Relaxed surfaces of In5SnSb3Te (P1)

Miller indices refer to the conventional cell with roughly a = 6.7 Å, b = 8.2 Å, c = 8.2 Å, alpha = 80.2°, beta = 65.9°, gamma = 65.8°. A slab's termination, or an adsorbate's site, needn't be the most stable one. Unless it was free, the lattice is the bulk crystal's, which may come from another functional.

A (203) slab (20 In, 12 Sb, 4 Sn and 4 Te atoms), relaxed in RPBE with the first 20 atoms held:
40
Lattice="8.2896 0 0 2.8126 19.5153 0 0 0 21.683" pbc="T T F"
Te 5.573 0.974 9.61
In 5.542 4.006 9.632
In 2.743 7.724 9.558
Sb 8.316 8.802 9.596
Sb 5.586 12.679 9.621
In 5.603 15.603 9.596
Sb 2.848 16.571 9.649
In 2.94 19.474 9.611
Sn 2.809 4.858 9.661
In 8.336 11.715 9.736
In 9.673 15.528 11.947
Sb 1.414 0.967 12.01
In 1.431 3.892 11.984
Sb 6.966 4.859 12.038
In 7.058 7.763 11.999
Te 4.214 8.778 11.998
In 4.182 11.81 12.02
Sn 9.739 12.662 12.05
Sb 6.956 16.606 11.985
In 4.164 0.003 12.125
Sn 6.559 16.27 6.831
Sb 6.702 4.666 7.011
Sb 3.947 8.595 7.011
Sb 1.135 0.894 7.059
Te 9.64 12.588 7.194
In 6.438 19.068 7.737
In 0.996 3.686 7.817
In 6.491 7.418 7.809
In 9.18 15.507 7.803
In 3.854 11.289 7.858
In 2.265 7.39 13.833
In 5.274 15.185 13.783
In 10.555 19.409 13.826
In 5.15 3.498 13.862
In 7.918 11.433 13.85
Te 2.762 16.511 14.398
Sb 2.605 4.681 14.599
Sb 8.06 8.638 14.589
Sb 5.335 12.462 14.648
Sn 5.152 0.72 14.838

A (203) slab (20 In, 12 Sb, 4 Sn and 4 Te atoms), relaxed in RPBE with the first 20 atoms held:
40
Lattice="8.2896 0 0 2.8126 19.5153 0 0 0 21.683" pbc="T T F"
Sn 6.559 16.27 5.581
Sb 1.135 0.894 5.809
Sb 6.702 4.666 5.761
Sb 3.947 8.595 5.761
Te 9.64 12.588 5.944
In 6.438 19.068 6.487
In 0.996 3.686 6.567
In 6.491 7.418 6.559
In 3.854 11.289 6.608
In 9.18 15.507 6.553
In 2.743 7.724 8.308
Sb 8.316 8.802 8.346
In 5.603 15.603 8.346
Te 5.573 0.974 8.36
In 5.542 4.006 8.382
Sn 2.809 4.858 8.411
Sb 5.586 12.679 8.371
Sb 2.848 16.571 8.399
In 2.94 19.474 8.361
In 8.336 11.715 8.486
Sb 1.448 1.017 10.74
In 9.723 15.543 10.749
Sb 7.014 16.67 10.703
In 1.509 3.979 10.842
Sb 6.969 4.813 10.796
In 7.07 7.729 10.804
Te 4.195 8.777 10.754
In 4.226 11.814 10.848
Sn 9.77 12.675 10.789
In 4.239 0.113 11.038
In 5.361 15.234 12.511
In 2.287 7.433 12.631
In 7.955 11.455 12.603
In 10.644 19.458 12.605
In 5.195 3.528 12.707
Te 2.835 16.549 13.164
Sb 8.07 8.66 13.374
Sb 5.393 12.52 13.438
Sb 2.653 4.735 13.453
Sn 5.272 0.764 13.731

A (203) slab with N added as an adsorbate (20 In, 1 N, 12 Sb, 4 Sn and 4 Te atoms), relaxed in RPBE with the first 20 atoms held:
41
Lattice="8.2896 0 0 2.8126 19.5153 0 0 0 21.683" pbc="T T F"
Sn 5.152 0.72 5.595
Sb 2.605 4.681 5.834
Sb 8.06 8.638 5.844
Sb 5.335 12.462 5.785
Te 2.762 16.511 6.035
In 5.15 3.498 6.571
In 2.265 7.39 6.6
In 7.918 11.433 6.583
In 10.555 19.409 6.607
In 5.274 15.185 6.65
In 4.164 0.003 8.308
Sb 1.414 0.967 8.423
In 1.431 3.892 8.449
Sb 6.966 4.859 8.396
In 7.058 7.763 8.434
Te 4.214 8.778 8.435
In 4.182 11.81 8.413
Sn 9.739 12.662 8.383
Sb 6.956 16.606 8.448
In 9.673 15.528 8.486
Te 5.702 0.975 10.8
In 8.297 11.815 10.755
Sb 5.559 12.844 10.781
Sb 2.893 16.72 10.766
In 0.267 0.133 10.919
In 5.631 4.042 10.876
Sn 2.751 4.02 11.003
Sb 8.057 8.88 10.965
In 5.694 15.801 11.031
In 2.241 7.64 11.92
N 2.182 5.567 12.356
In 3.784 11.596 12.609
In 6.055 7.769 12.713
In 9.224 15.791 12.666
In 6.621 19.276 12.73
Sb 1.731 1.878 12.797
In 8.826 4.684 13.313
Te 9.554 12.86 13.254
Sb 6.061 5.042 13.635
Sn 6.637 16.516 13.778
Sb 3.807 9.089 13.919

A (203) slab (20 In, 12 Sb, 4 Sn and 4 Te atoms), relaxed in RPBE with the first 20 atoms held:
40
Lattice="8.2896 0 0 2.8126 19.5153 0 0 0 21.683" pbc="T T F"
Sn 5.152 0.72 5.595
Sb 2.605 4.681 5.834
Sb 8.06 8.638 5.844
Sb 5.335 12.462 5.785
Te 2.762 16.511 6.035
In 5.15 3.498 6.571
In 2.265 7.39 6.6
In 7.918 11.433 6.583
In 10.555 19.409 6.607
In 5.274 15.185 6.65
In 4.164 0.003 8.308
Sb 1.414 0.967 8.423
In 1.431 3.892 8.449
Sb 6.966 4.859 8.396
In 7.058 7.763 8.434
Te 4.214 8.778 8.435
In 4.182 11.81 8.413
Sn 9.739 12.662 8.383
Sb 6.956 16.606 8.448
In 9.673 15.528 8.486
In 8.329 11.642 10.713
Te 5.696 0.947 10.81
Sb 5.609 12.738 10.778
Sb 2.903 16.635 10.77
In 0.262 0.048 10.909
In 5.702 4.019 10.918
Sb 8.29 8.711 10.921
Sn 2.791 4.201 10.965
In 2.75 7.346 11.002
In 5.704 15.702 11.011
In 3.819 11.363 12.506
Sb 1.823 1.764 12.679
In 6.246 7.682 12.681
In 9.252 15.602 12.65
In 6.635 19.168 12.726
In 0.855 4.671 13.148
Te 9.618 12.688 13.208
Sb 3.761 8.752 13.548
Sb 6.334 4.942 13.613
Sn 6.671 16.407 13.746

A (012) slab (20 In, 12 Sb, 4 Sn and 4 Te atoms), relaxed in r2SCAN+rVV10 with the first 15 atoms held:
40
Lattice="6.5491 0 0 3.278 16.3725 0 0 0 27.1047" pbc="T T F"
In 6.548 13.128 11.486
Te 4.842 15.508 11.756
In 3.257 1.495 12.084
Sb 1.526 3.693 12.414
In 3.188 5.977 12.619
Sb 8.165 8.284 13.074
In 3.2 10.613 13.379
Sn 8.164 12.867 13.726
In 3.159 15.132 14.131
Sb 4.851 1.09 14.369
In 6.548 3.317 14.764
Te 4.841 5.697 15.034
In 6.535 8.056 15.362
Sb 4.803 10.255 15.691
In 6.466 12.538 15.897
Sn 5.562 15.228 7.255
Sb 1.383 4.079 7.495
In 2.779 1.618 8.026
Te 7.961 8.799 8.376
In 2.853 6.172 8.668
Sb 7.771 13.791 8.999
In 2.567 11.256 9.208
In 3.418 15.702 9.209
Sb 4.991 1.611 9.814
In 6.562 3.963 9.994
Sn 4.961 6.218 10.466
In 6.395 8.574 10.817
Sb 4.774 10.945 11.005
Sb 4.939 14.888 16.354
In 3.277 0.843 16.75
Sn 1.573 3.048 17.029
In 2.992 5.369 17.52
Sb 7.899 7.711 17.791
In 3.284 9.782 18.013
In 9.329 14.802 18.134
Te 8.149 12.193 18.386
In 5.97 2.943 18.795
In 5.26 7.733 19.057
Sb 4.557 0.487 19.286
Sb 4.503 5.129 19.899

A (11-1) slab (15 In, 9 Sb, 3 Sn and 3 Te atoms), relaxed in r2SCAN+rVV10 with the first 10 atoms held:
30
Lattice="8.0309 0 0 -3.9823 11.5862 0 0 0 25.1577" pbc="T T F"
In 5.382 4.651 10.947
Te 0.101 3.635 11.18
In 0.017 0.759 11.785
Sb -1.254 11.554 11.945
In -1.22 8.757 12.395
Sb 1.424 7.808 12.691
In 1.472 5.066 13.327
Sb 4.108 4.073 13.405
In 4.11 1.305 14.025
Sn 6.739 0.429 14.211
Te -1.045 10.792 7.488
Sb 1.542 6.921 7.811
In 0.832 1.22 8.13
In -0.875 8.135 8.566
Sb 4.409 3.274 8.681
In 1.764 4.233 8.827
Sb 2.88 11.105 9.513
In 4.267 0.624 9.612
In 2.679 8.266 10.103
Sn 5.311 7.388 10.497
In 2.741 9.264 14.784
Te -2.515 8.278 15.094
Sb -0.024 4.644 15.698
In 5.193 5.272 15.74
In 0.425 1.872 15.782
In -0.622 9.967 16.564
Sb 2.979 1.272 16.701
In 1.971 5.954 17.227
Sb 1.782 8.79 17.454
Sn 3.952 4.032 18.067

A (12-1) slab (20 In, 12 Sb, 4 Sn and 4 Te atoms), relaxed in r2SCAN+rVV10 with the first 16 atoms held:
40
Lattice="10.376 0 0 5.1815 11.1019 0 0 0 25.9964" pbc="T T F"
Sb 9.325 11.009 10.825
In 7.288 9.081 11.068
Te 11.422 3.269 11.444
In 9.222 1.325 11.592
Sb 8.301 6.627 12.011
In 6.223 4.707 12.218
In 13.555 8.093 12.724
Sb 5.194 10.084 12.664
Sn 7.27 2.36 13.272
In 5.23 0.483 13.371
Sb 4.148 5.702 13.876
In 2.11 3.774 14.119
Te 11.426 9.064 14.496
In 9.226 7.12 14.643
Sb 3.123 1.32 15.062
In 6.227 10.502 15.269
Sn 1.701 2.645 6.92
Sb 9.981 4.688 7.457
In 0.474 0.291 7.904
Te 6.512 8.659 8.278
In 7.765 3.412 8.465
Sb 8.26 0.705 8.926
In 4.476 6.848 9.034
In 3.02 2.264 9.477
Sb 5.294 4.202 9.524
In 11.588 9.896 9.694
In 10.215 5.572 10.152
Sn 12.402 7.345 10.238
Sb 10.371 4.715 15.676
In 8.401 2.618 15.818
Sn 7.175 8.099 16.278
In 5.152 6.159 16.503
Sb 9.685 0.54 17.19
In 4.829 1.463 17.278
In 12.894 9.656 17.326
Te 6.375 3.777 17.593
In 11.223 6.414 17.787
In 9.264 8.466 18.057
Sb 3.412 7.178 18.46
Sb 10.764 10.601 19.046

A (210) slab (20 In, 12 Sb, 4 Sn and 4 Te atoms), relaxed in r2SCAN+rVV10 with the first 16 atoms held:
40
Lattice="8.0175 0 0 -0.0436 14.6689 0 0 0 25.6968" pbc="T T F"
Sb 2.581 2.157 10.729
In 6.463 13.224 10.743
In 5.21 8.734 11.321
Te 1.209 12.403 11.317
In 3.976 4.352 11.832
Sb 7.901 8.029 11.872
Sb 6.617 3.623 12.55
In 2.651 14.657 12.538
Sn 5.248 13.896 13.147
In 1.213 10.146 13.172
In 7.823 5.893 13.731
Sb 3.897 9.494 13.717
In 6.57 1.402 14.309
Te 2.569 5.071 14.305
In 5.293 11.689 14.82
Sb 1.244 0.697 14.861
Sn 1.437 14.221 7.171
Sb 1.491 9.454 7.408
In 6.809 9.433 7.948
Te 0.107 5.043 8.29
In 5.879 6.752 8.314
In 3.836 0.654 8.528
Sb 6.868 0.539 8.723
In 2.395 11.847 8.668
In 1.34 7.455 9.448
Sb 5.115 11.032 9.556
In 7.862 2.814 10.132
Sn 3.85 6.539 10.171
In 3.67 7.389 15.625
Sb 7.935 10.789 15.632
Sn 6.288 6.542 16.012
In 2.654 2.869 16.239
In 1.422 13.044 16.409
Sb 5.371 2.038 16.853
In 0.241 8.239 16.886
In 7.074 4.232 17.28
Te 3.976 12.286 17.39
In 6.442 14.053 17.509
Sb 2.431 7.104 18.191
Sb 1.604 4.331 18.476

A (221) slab (20 In, 12 Sb, 4 Sn and 4 Te atoms), relaxed in r2SCAN+rVV10 with the first 16 atoms held:
40
Lattice="8.0309 0 0 0.0385 14.634 0 0 0 25.7544" pbc="T T F"
Sn 5.424 2.154 10.841
In 1.511 13.085 10.883
In 2.796 2.853 11.403
Te 6.817 6.53 11.406
In 4.067 7.353 12.046
Sb 0.099 10.939 12.041
Sb 1.424 0.679 12.603
In 5.419 11.564 12.553
In 6.811 1.509 13.151
Sb 2.794 5.084 13.154
Sn 4.11 9.476 13.832
In 0.158 5.773 13.873
In 1.481 10.174 14.394
Te 5.503 13.852 14.397
In 2.714 0.041 15.037
Sb 6.777 3.627 15.032
Sb 5.768 5.762 7.262
Sn 6.757 8.546 7.318
In 2.709 0.93 8.133
Te 0.268 13.695 8.374
In 3.283 5.67 8.505
In 4.622 9.704 8.753
Sb 1.488 3.544 8.951
In 5.772 14.437 9.416
In 6.768 4.289 9.474
Sb 2.542 8.062 9.744
In 7.816 8.92 9.999
Sb 4.151 12.233 10.087
In 4.045 4.393 15.609
Sb 0.065 7.988 15.594
Sb 1.219 12.525 16.12
In 5.523 8.975 16.218
Sn 3.15 2.051 16.944
In 6.513 13.277 17.074
In 0.033 2.201 17.236
In 2.214 8.337 17.355
Te 4.376 6.545 17.493
In 3.022 11.068 17.696
Sb 5.657 1.052 18.445
Sb 5.696 10.896 18.363

A (122) slab (20 In, 12 Sb, 4 Sn and 4 Te atoms), relaxed in r2SCAN+rVV10 with the first 15 atoms held:
40
Lattice="10.3443 0 0 -5.16 11.1067 0 0 0 26.0773" pbc="T T F"
Sb 0.083 3.892 10.959
In -4.101 9.8 11.425
Sb 3.194 0.54 11.541
In -0.858 6.313 12.052
Sb 1.123 8.316 12.136
In 2.196 2.971 12.607
Sn 4.224 4.86 12.789
In 0.021 10.652 13.288
Te 7.353 1.526 13.385
In 3.224 7.275 13.725
Sb 5.268 9.208 14.018
In 6.243 4.01 14.485
Sb -1.966 5.856 14.6
In 9.487 0.523 15.111
Sb 1.123 2.525 15.195
Te 2.407 2.039 7.289
Sb 0.417 9.856 7.597
In -4.32 10.953 8.133
Sb 3.452 6.422 8.159
In -2.147 9.124 8.236
Sb 6.46 3.17 8.768
In 1.793 4.332 8.803
In 4.621 1.058 9.043
In 2.084 8.525 9.461
Sn 3.965 10.582 9.916
In 5.135 5.23 10.168
Te -2.991 7.287 10.364
In 8.267 2.047 10.564
In -3.132 8.108 15.825
Sn -0.946 9.898 15.855
In 3.368 1.363 16.322
In -0.145 4.814 16.538
Te 2.272 6.906 16.515
In 1.559 9.736 17.034
Sb 5.25 3.256 17.093
In 4.783 5.977 17.534
Sb 8.863 0.148 17.878
In 7.863 2.814 18.127
Sb 6.893 7.38 18.569
Sn -1.4 5.264 19.108
